Relaxed surfaces of Fe2Cr3O12 (R-3)

Miller indices refer to the conventional cell with roughly a = 8.7 Å, c = 23.0 Å. A slab's termination, or an adsorbate's site, needn't be the most stable one. Unless it was free, the lattice is the bulk crystal's, which may come from another functional.

A (01-12) slab (12 Cr, 8 Fe and 48 O atoms), relaxed in r2SCAN with the first 32 atoms held:
68
Lattice="8.7069 0 0 0 9.1904 0 0 0 27.0394" pbc="T T F"
O 3.584 7.501 10.794
O 0.275 2.939 11.01
O 7.098 5.96 11.15
O 8.05 8.695 11.172
O 5.634 3.722 11.404
O 5.855 0.964 11.496
Fe 4.353 2.27 11.693
Fe 0 6.937 11.74
O 2.816 3.479 11.777
O 3.127 0.704 11.895
Cr 1.219 3.643 12.149
Cr 3.106 8.277 12.155
O 0.84 5.231 12.265
O 1.573 7.827 12.501
O 4.096 7.866 13.406
O 7.791 7.205 13.452
O 4.611 2.266 13.633
O 0.916 2.927 13.587
O 7.134 2.305 14.539
O 7.867 4.901 14.774
Cr 5.601 1.855 14.884
Cr 7.487 6.489 14.89
O 5.58 0.238 15.145
Fe 0 3.194 15.299
O 5.891 6.653 15.262
Fe 4.353 7.862 15.347
O 2.852 9.168 15.543
O 3.073 6.41 15.635
O 0.656 1.437 15.867
O 1.609 4.172 15.89
O 8.432 7.192 16.03
O 5.123 2.631 16.245
O 3.532 2.179 7.181
O 0.343 6.523 7.414
O 2.864 6.396 8.228
O 3.595 9.013 8.364
Cr 3.156 1.441 8.504
Cr 1.269 5.967 8.544
O 1.116 4.289 8.605
O 1.49 1.59 8.763
Fe 4.251 7.381 9.058
Fe 0.083 2.791 9.155
O 7.221 4.055 9.24
O 7.444 1.348 9.319
O 5.105 5.621 9.461
O 5.966 8.3 9.523
O 4.014 2.123 9.747
O 0.826 6.638 9.993
Cr 6.254 4.822 10.318
Cr 6.818 0.239 10.368
Cr 1.889 0.703 16.672
Cr 2.453 5.31 16.722
O 7.881 3.494 17.047
O 4.693 8.009 17.293
O 2.741 1.832 17.516
O 3.602 4.511 17.578
O 1.263 8.784 17.721
O 1.486 6.077 17.799
Fe 8.624 7.341 17.885
Fe 4.456 2.75 17.981
O 7.217 8.542 18.277
O 7.591 5.843 18.435
Cr 7.438 4.165 18.495
Cr 5.551 8.691 18.535
O 5.112 1.119 18.676
O 5.844 3.736 18.811
O 8.364 3.61 19.626
O 5.176 7.952 19.858

A (01-12) slab with OH added as an adsorbate (12 Cr, 8 Fe, 1 H and 49 O atoms, net moment 1 μB), relaxed in r2SCAN with the first 34 atoms held:
70
Lattice="8.7069 0 0 0 9.1904 0 0 0 27.0394" pbc="T T F"
O 3.532 2.179 5.931
O 0.343 6.523 6.164
O 2.864 6.396 6.978
O 3.595 9.013 7.114
Cr 3.156 1.441 7.254
Cr 1.269 5.967 7.294
O 1.116 4.289 7.355
O 1.49 1.59 7.513
Fe 4.251 7.381 7.808
Fe 0.083 2.791 7.905
O 7.221 4.055 7.99
O 7.444 1.348 8.069
O 5.105 5.621 8.211
O 5.966 8.3 8.273
O 4.014 2.123 8.497
O 0.826 6.638 8.743
Cr 6.818 0.239 9.118
Cr 6.254 4.822 9.068
O 3.584 7.501 9.544
O 0.275 2.939 9.76
O 7.098 5.96 9.9
O 8.05 8.695 9.922
O 5.855 0.964 10.246
O 5.634 3.722 10.154
Fe 4.353 2.27 10.443
O 2.816 3.479 10.527
Fe 0 6.937 10.49
O 3.127 0.704 10.645
Cr 1.219 3.643 10.899
Cr 3.106 8.277 10.905
O 0.84 5.231 11.015
O 1.573 7.827 11.251
O 7.791 7.205 12.202
O 4.096 7.866 12.156
O 0.914 2.94 12.337
O 4.626 2.252 12.366
O 7.169 2.288 13.243
O 7.886 4.936 13.537
Cr 5.636 1.856 13.592
Cr 7.517 6.52 13.647
O 5.583 0.258 13.902
O 5.944 6.709 14.048
Fe 8.705 3.198 14.1
Fe 4.33 7.865 14.166
O 2.873 9.184 14.313
O 3.183 6.333 14.518
O 1.612 4.18 14.646
O 0.708 1.468 14.668
O 8.543 7.285 14.729
O 5.156 2.714 14.924
Cr 1.922 0.707 15.453
Cr 2.427 5.278 15.546
O 7.897 3.408 15.816
O 4.611 8.045 16.104
O 2.792 1.808 16.32
O 3.503 4.458 16.482
O 1.391 6.06 16.53
O 7.205 8.736 16.501
O 1.293 8.765 16.454
O 7.303 5.938 16.621
Fe 8.573 7.39 16.599
Fe 4.473 2.772 16.664
Cr 7.358 4.325 17.099
Cr 5.667 8.783 17.15
O 5.193 1.176 17.401
O 5.834 3.8 17.528
O 8.333 4.172 18.311
O 8.611 7.439 18.337
O 5.706 8.005 18.521
H 7.701 7.485 18.694

A (01-12) slab (12 Cr, 8 Fe and 48 O atoms), relaxed in r2SCAN with the first 34 atoms held:
68
Lattice="8.7069 0 0 0 9.1904 0 0 0 27.0394" pbc="T T F"
O 3.532 2.179 5.931
O 0.343 6.523 6.164
O 2.864 6.396 6.978
O 3.595 9.013 7.114
Cr 3.156 1.441 7.254
Cr 1.269 5.967 7.294
O 1.116 4.289 7.355
O 1.49 1.59 7.513
Fe 4.251 7.381 7.808
Fe 0.083 2.791 7.905
O 7.221 4.055 7.99
O 7.444 1.348 8.069
O 5.105 5.621 8.211
O 5.966 8.3 8.273
O 4.014 2.123 8.497
O 0.826 6.638 8.743
Cr 6.818 0.239 9.118
Cr 6.254 4.822 9.068
O 3.584 7.501 9.544
O 0.275 2.939 9.76
O 7.098 5.96 9.9
O 8.05 8.695 9.922
O 5.855 0.964 10.246
O 5.634 3.722 10.154
Fe 4.353 2.27 10.443
O 2.816 3.479 10.527
Fe 0 6.937 10.49
O 3.127 0.704 10.645
Cr 1.219 3.643 10.899
Cr 3.106 8.277 10.905
O 0.84 5.231 11.015
O 1.573 7.827 11.251
O 7.791 7.205 12.202
O 4.096 7.866 12.156
O 0.934 2.938 12.344
O 4.67 2.23 12.371
O 7.209 2.229 13.276
O 7.866 4.857 13.401
Cr 5.672 1.792 13.592
Cr 7.454 6.419 13.58
O 5.638 0.181 13.842
O 5.86 6.552 13.934
Fe 0.023 3.19 14.108
Fe 4.371 7.837 14.172
O 2.924 9.183 14.437
O 3.165 6.351 14.557
O 1.586 4.216 14.703
O 0.749 1.492 14.76
O 8.39 7.128 14.753
O 5.178 2.591 14.954
Cr 1.947 0.702 15.555
Cr 2.469 5.272 15.594
O 7.841 3.538 15.771
O 4.821 7.977 16.063
O 2.806 1.789 16.442
O 3.588 4.421 16.434
O 1.29 8.748 16.536
Fe 8.648 7.3 16.598
Fe 4.541 2.705 16.711
O 1.502 6.06 16.66
O 7.315 8.55 17.064
O 7.576 5.851 17.209
Cr 7.447 4.176 17.254
Cr 5.655 8.676 17.318
O 5.223 1.1 17.437
O 5.872 3.723 17.599
O 8.417 3.609 18.341
O 5.275 7.943 18.643

A (01-12) slab (12 Cr, 8 Fe and 48 O atoms), relaxed in HSE06+D4 with the first 34 atoms held:
68
Lattice="8.7069 0 0 0 9.1904 0 0 0 27.0394" pbc="T T F"
O 3.532 2.179 5.931
O 0.343 6.523 6.164
O 2.864 6.396 6.978
O 3.595 9.013 7.114
Cr 3.156 1.441 7.254
Cr 1.269 5.967 7.294
O 1.116 4.289 7.355
O 1.49 1.59 7.513
Fe 4.251 7.381 7.808
Fe 0.083 2.791 7.905
O 7.221 4.055 7.99
O 7.444 1.348 8.069
O 5.105 5.621 8.211
O 5.966 8.3 8.273
O 4.014 2.123 8.497
O 0.826 6.638 8.743
Cr 6.818 0.239 9.118
Cr 6.254 4.822 9.068
O 3.584 7.501 9.544
O 0.275 2.939 9.76
O 7.098 5.96 9.9
O 8.05 8.695 9.922
O 5.855 0.964 10.246
O 5.634 3.722 10.154
Fe 4.353 2.27 10.443
O 2.816 3.479 10.527
Fe 0 6.937 10.49
O 3.127 0.704 10.645
Cr 1.219 3.643 10.899
Cr 3.106 8.277 10.905
O 0.84 5.231 11.015
O 1.573 7.827 11.251
O 7.791 7.205 12.202
O 4.096 7.866 12.156
O 0.931 2.939 12.315
O 4.68 2.231 12.377
O 7.2 2.211 13.254
O 7.829 4.861 13.375
Cr 5.676 1.799 13.575
Cr 7.447 6.41 13.553
O 5.618 0.21 13.835
O 5.876 6.558 13.909
Fe 0.01 3.187 14.092
Fe 4.368 7.833 14.156
O 2.887 9.155 14.431
O 3.189 6.313 14.522
O 0.767 1.494 14.726
O 1.564 4.253 14.665
O 8.379 7.09 14.721
O 5.19 2.603 14.913
Cr 1.934 0.696 15.525
Cr 2.469 5.269 15.547
O 7.837 3.531 15.758
O 4.819 7.974 16.045
O 2.805 1.752 16.398
O 3.551 4.403 16.383
O 1.261 8.775 16.501
O 1.539 6.079 16.597
Fe 8.639 7.288 16.563
Fe 4.546 2.701 16.671
O 7.292 8.529 17.022
Cr 7.441 4.158 17.225
O 7.61 5.811 17.196
Cr 5.65 8.674 17.277
O 5.238 1.087 17.383
O 5.867 3.741 17.554
O 8.377 3.565 18.3
O 5.268 7.964 18.591

A (01-12) slab with OH added as an adsorbate (12 Cr, 8 Fe, 1 H and 49 O atoms, net moment 1 μB), relaxed in HSE06+D4 with the first 34 atoms held:
70
Lattice="8.7069 0 0 0 9.1904 0 0 0 27.0394" pbc="T T F"
O 3.532 2.179 5.931
O 0.343 6.523 6.164
O 2.864 6.396 6.978
O 3.595 9.013 7.114
Cr 3.156 1.441 7.254
Cr 1.269 5.967 7.294
O 1.116 4.289 7.355
O 1.49 1.59 7.513
Fe 4.251 7.381 7.808
Fe 0.083 2.791 7.905
O 7.221 4.055 7.99
O 7.444 1.348 8.069
O 5.105 5.621 8.211
O 5.966 8.3 8.273
O 4.014 2.123 8.497
O 0.826 6.638 8.743
Cr 6.818 0.239 9.118
Cr 6.254 4.822 9.068
O 3.584 7.501 9.544
O 0.275 2.939 9.76
O 7.098 5.96 9.9
O 8.05 8.695 9.922
O 5.855 0.964 10.246
O 5.634 3.722 10.154
Fe 4.353 2.27 10.443
O 2.816 3.479 10.527
Fe 0 6.937 10.49
O 3.127 0.704 10.645
Cr 1.219 3.643 10.899
Cr 3.106 8.277 10.905
O 0.84 5.231 11.015
O 1.573 7.827 11.251
O 7.791 7.205 12.202
O 4.096 7.866 12.156
O 0.913 2.941 12.308
O 4.637 2.258 12.372
O 7.161 2.273 13.228
O 7.853 4.946 13.521
Cr 5.639 1.865 13.577
Cr 7.509 6.516 13.622
O 5.561 0.29 13.893
O 5.96 6.721 14.023
Fe 8.695 3.202 14.084
Fe 4.325 7.862 14.159
O 2.832 9.149 14.302
O 3.219 6.291 14.503
O 0.724 1.472 14.632
O 1.598 4.215 14.607
O 8.53 7.264 14.693
O 5.166 2.728 14.885
Cr 1.905 0.696 15.418
Cr 2.431 5.271 15.51
O 7.899 3.411 15.812
O 4.616 8.054 16.093
O 2.791 1.764 16.268
O 3.464 4.431 16.449
O 1.257 8.788 16.413
O 1.428 6.075 16.472
O 7.186 8.732 16.474
Fe 4.474 2.768 16.624
O 7.319 5.923 16.6
Fe 8.555 7.383 16.559
Cr 7.354 4.32 17.071
Cr 5.663 8.789 17.12
O 5.203 1.171 17.361
O 5.837 3.819 17.483
O 8.304 4.159 18.277
O 8.61 7.431 18.294
O 5.694 8.029 18.478
H 7.702 7.491 18.649
